Relaxed structures: ZrAg3S4

In ZrAg3S4, every Ag atom was replaced by Cu or Au. Each began in the structure of ZrAg3S4, and the atoms and the lattice relaxed within its symmetry.

ZrAg3S4 (P-43m), relaxed in PBEsol (VASP):
{"group": "P-43m", "cell": {"a": 5.99}, "sites": [["Ag", "3c", 0, 0.5, 0.5], ["S", "4e", 0.2678, 0.2678, 0.2678], ["Zr", "1b", 0.5, 0.5, 0.5]]}

ZrAg3S4 (P-43m), relaxed in LDA (GPAW):
{"group": "P-43m", "cell": {"a": 5.874}, "sites": [["Ag", "3c", 0, 0.5, 0.5], ["S", "4e", 0.264, 0.264, 0.264], ["Zr", "1b", 0.5, 0.5, 0.5]]}

ZrAg3S4 (P-43m), relaxed in MS2 (VASP):
{"group": "P-43m", "cell": {"a": 6.07}, "sites": [["Ag", "3c", 0, 0.5, 0.5], ["S", "4e", 0.2702, 0.2702, 0.2702], ["Zr", "1b", 0.5, 0.5, 0.5]]}

ZrAg3S4 (P-43m), relaxed in OFR2 (VASP):
{"group": "P-43m", "cell": {"a": 6.026}, "sites": [["Ag", "3c", 0, 0.5, 0.5], ["S", "4e", 0.2687, 0.2687, 0.2687], ["Zr", "1b", 0.5, 0.5, 0.5]]}

ZrCu3S4 (P-43m), relaxed in PBEsol (VASP):
{"group": "P-43m", "cell": {"a": 5.471}, "sites": [["Cu", "3c", 0, 0.5, 0.5], ["S", "4e", 0.2476, 0.2476, 0.2476], ["Zr", "1b", 0.5, 0.5, 0.5]]}

ZrCu3S4 (P-43m), relaxed in LDA (GPAW):
{"group": "P-43m", "cell": {"a": 5.39}, "sites": [["Cu", "3c", 0, 0.5, 0.5], ["S", "4e", 0.2454, 0.2454, 0.2454], ["Zr", "1b", 0.5, 0.5, 0.5]]}

ZrCu3S4 (P-43m), relaxed in OFR2 (VASP):
{"group": "P-43m", "cell": {"a": 5.489}, "sites": [["Cu", "3c", 0, 0.5, 0.5], ["S", "4e", 0.2477, 0.2477, 0.2477], ["Zr", "1b", 0.5, 0.5, 0.5]]}

ZrAu3S4 (P-43m), unstable to distortion according to a learned potential, relaxed in PBEsol (VASP):
{"group": "P-43m", "cell": {"a": 5.868}, "sites": [["Au", "3c", 0, 0.5, 0.5], ["S", "4e", 0.2597, 0.2597, 0.2597], ["Zr", "1b", 0.5, 0.5, 0.5]]}

ZrAu3S4 (P-43m), unstable to distortion according to a learned potential, relaxed in LDA (GPAW):
{"group": "P-43m", "cell": {"a": 5.814}, "sites": [["Au", "3c", 0, 0.5, 0.5], ["S", "4e", 0.2582, 0.2582, 0.2582], ["Zr", "1b", 0.5, 0.5, 0.5]]}

ZrAu3S4 (P-43m), unstable to distortion according to a learned potential, relaxed in MS2 (VASP):
{"group": "P-43m", "cell": {"a": 5.909}, "sites": [["Au", "3c", 0, 0.5, 0.5], ["S", "4e", 0.2607, 0.2607, 0.2607], ["Zr", "1b", 0.5, 0.5, 0.5]]}

ZrAu3S4 (P-43m), unstable to distortion according to a learned potential, relaxed in OFR2 (VASP):
{"group": "P-43m", "cell": {"a": 5.894}, "sites": [["Au", "3c", 0, 0.5, 0.5], ["S", "4e", 0.2599, 0.2599, 0.2599], ["Zr", "1b", 0.5, 0.5, 0.5]]}

ZrCu3S4 (P-43m), held on the lattice of ZrAg3S4, relaxed in r2SCAN (VASP):
{"group": "P-43m", "cell": {"a": 6.097}, "sites": [["Cu", "3c", 0, 0.5, 0.5], ["S", "4e", 0.2734, 0.2734, 0.2734], ["Zr", "1b", 0.5, 0.5, 0.5]]}

ZrCu3S4 (P-43m), held on the lattice of ZrAg3S4, relaxed in PBEsol (VASP):
{"group": "P-43m", "cell": {"a": 5.99}, "sites": [["Cu", "3c", 0, 0.5, 0.5], ["S", "4e", 0.2703, 0.2703, 0.2703], ["Zr", "1b", 0.5, 0.5, 0.5]]}

ZrCu3S4 (P-43m), held on the lattice of ZrAg3S4, relaxed in LDA (GPAW):
{"group": "P-43m", "cell": {"a": 5.875}, "sites": [["Cu", "3c", 0, 0.5, 0.5], ["S", "4e", 0.2675, 0.2675, 0.2675], ["Zr", "1b", 0.5, 0.5, 0.5]]}

ZrCu3S4 (P-43m), held on the lattice of ZrAg3S4, relaxed in OFR2 (VASP):
{"group": "P-43m", "cell": {"a": 6.026}, "sites": [["Cu", "3c", 0, 0.5, 0.5], ["S", "4e", 0.2712, 0.2712, 0.2712], ["Zr", "1b", 0.5, 0.5, 0.5]]}
